Relaxed surfaces of In3Se4 (R-3m)

Miller indices refer to the conventional cell with roughly a = 4.0 Å, c = 39.1 Å. A slab's termination, or an adsorbate's site, needn't be the most stable one. Unless it was free, the lattice is the bulk crystal's, which may come from another functional.

A (10-11) slab (24 In and 32 Se atoms), relaxed in r2SCAN:
56
Lattice="8.0332 0 0 -2.0083 13.1329 0 0 0 28.1996" pbc="T T F"
In 5.897 12.538 6.942
Se 1.41 8.749 7.244
Se 5.425 9.235 7.187
Se 2.075 1.757 8.23
Se 6.126 1.707 8.26
In -0.567 9.225 8.748
In 3.381 9.328 8.738
In 0.072 3.31 9.303
In 4.058 3.328 9.308
Se 2.14 11.684 9.803
Se 6.182 11.748 9.792
Se 2.051 5.035 10.029
Se 6.076 5.012 9.976
In 2.095 0.293 10.535
In 6.087 0.253 10.567
Se -0.153 8.51 11.202
Se 3.898 8.513 11.157
Se 0.07 2.024 11.702
Se 4.092 1.991 11.676
In 1.914 10.067 12.082
In 5.909 10.044 12.16
In 6.082 4.119 12.539
In 2.036 4.132 12.565
Se -0.006 12.011 13.127
Se 4.044 12.019 13.136
Se 4.074 5.482 13.599
Se 0.041 5.472 13.665
In 0.01 0.625 14.101
In 4.006 0.603 14.099
Se 1.968 8.889 14.535
Se 5.967 8.88 14.601
Se 5.998 2.342 15.064
Se 2.015 2.35 15.073
In -0.027 10.229 15.635
In 3.959 10.243 15.661
In 4.132 4.318 16.039
In 0.094 4.294 16.118
Se 1.938 12.338 16.498
Se 5.95 12.37 16.523
Se 6.143 5.849 17.043
Se 2.161 5.851 16.998
In 5.962 0.975 17.633
In 1.921 0.936 17.665
Se -0.043 9.326 18.171
Se 3.965 9.349 18.223
Se 3.859 2.613 18.407
Se -0.132 2.677 18.397
In 5.984 11.034 18.892
In 1.937 11.051 18.897
In 6.66 5.033 19.462
In 2.576 5.136 19.451
Se 3.915 12.654 19.939
Se -0.066 12.604 19.97
Se 4.616 5.126 21.012
Se 0.599 5.612 20.956
In 4.145 1.823 21.258

A (10-14) slab (24 In and 32 Se atoms), relaxed in r2SCAN:
56
Lattice="8.0332 0 0 0 13.8795 0 0 0 27.4541" pbc="T T F"
In 0 13.612 7.06
Se 1.982 2.035 7.776
Se 6.051 2.035 7.776
Se 0 9.844 8.193
Se 4.017 9.407 8.338
In 0 3.821 8.463
In 4.017 3.856 8.458
Se 1.999 5.645 8.725
Se 6.034 5.645 8.725
In 2.028 10.19 9.671
In 6.005 10.19 9.671
Se 4.017 13.145 10.021
Se 0 13.235 10.013
In 2.041 1.085 10.348
In 5.993 1.085 10.348
Se 4.017 3.078 11.044
Se 0 3.115 11.073
In 1.989 5.326 11.417
In 6.044 5.326 11.417
Se 4.017 6.906 12.101
Se 0 6.924 12.152
Se 1.996 10.426 12.214
Se 6.037 10.426 12.214
In 4.017 12.19 12.606
In 0 12.191 12.684
Se 1.997 0.405 13.199
Se 6.037 0.405 13.199
In 0 2.33 13.724
In 4.017 2.32 13.73
Se 2.02 4.244 14.255
Se 6.013 4.244 14.255
In 0 6.339 14.848
In 4.017 6.338 14.77
Se 2.021 8.103 15.24
Se 6.012 8.103 15.24
Se 4.017 11.605 15.302
Se 0 11.623 15.353
In 2.027 13.203 16.037
In 6.006 13.203 16.037
Se 4.017 1.534 16.381
Se 0 1.572 16.41
In 1.976 3.565 17.106
In 6.057 3.565 17.106
Se 4.017 5.294 17.441
Se 0 5.384 17.433
In 1.988 8.338 17.783
In 6.045 8.338 17.783
Se 2.017 12.884 18.729
Se 6.016 12.884 18.729
In 0 0.794 18.996
In 4.017 0.828 18.991
Se 0 9.122 19.116
Se 4.017 8.685 19.261
Se 2.035 2.615 19.678
Se 5.998 2.615 19.678
In 4.017 4.917 20.394

A (11-23) slab (27 In and 36 Se atoms), relaxed in r2SCAN:
63
Lattice="6.957 0 0 -1.1595 13.2349 0 0 0 31.6984" pbc="T T F"
Se 2.581 8.168 6.714
In 2.338 12.399 7.565
Se -0.215 10.57 7.77
In 4.679 8.932 7.858
Se 3.217 3.577 8.135
Se 6.017 0.908 8.34
In 1.138 2.421 8.944
In 1.236 8.463 8.932
Se 5.918 7.074 9.183
Se 3.477 10.544 9.733
In 5.801 12.069 9.852
In 4.576 2.544 10.105
Se 2.347 0.291 10.19
Se -0.099 3.75 10.803
Se 2.36 7.085 10.968
In 4.735 8.219 11.36
Se -0.058 10.124 11.746
In 2.321 11.717 12.001
Se 5.865 0.063 12.256
In 1.073 1.994 12.501
Se 3.45 3.19 12.48
Se 5.804 6.56 13.116
In 1.149 7.902 13.236
Se 3.52 9.778 13.667
In 5.798 11.41 13.896
Se 1.119 13.039 14.186
In 4.657 1.715 14.384
Se -0.004 3.032 14.678
Se 2.292 6.308 15.074
In 4.626 7.564 15.277
Se -0.002 9.505 15.594
In 2.319 11.102 15.849
Se 4.64 12.698 16.104
In 1.172 1.405 16.421
Se 3.505 2.661 16.624
Se 5.802 5.936 17.02
In 1.14 7.253 17.314
Se 3.519 9.165 17.512
In 5.797 10.793 17.803
Se 1.118 12.426 18.031
In 4.648 1.067 18.462
Se -0.007 2.408 18.582
Se 2.348 5.778 19.218
In 4.725 6.974 19.198
Se -0.068 8.906 19.442
In 2.317 10.486 19.698
Se 4.696 12.079 19.952
In 1.062 0.749 20.339
Se 3.437 1.883 20.73
Se 5.897 5.219 20.895
Se 3.451 8.677 21.509
In 1.222 6.425 21.593
In 5.794 10.134 21.846
Se 1.161 11.659 21.965
Se -0.12 1.894 22.516
In 4.561 0.505 22.766
In 4.66 6.547 22.755
Se -0.22 8.06 23.359
Se 2.581 5.391 23.563
In 1.118 0.037 23.84
Se 4.853 11.633 23.928
In 2.3 9.804 24.133
Se 3.216 0.8 24.985
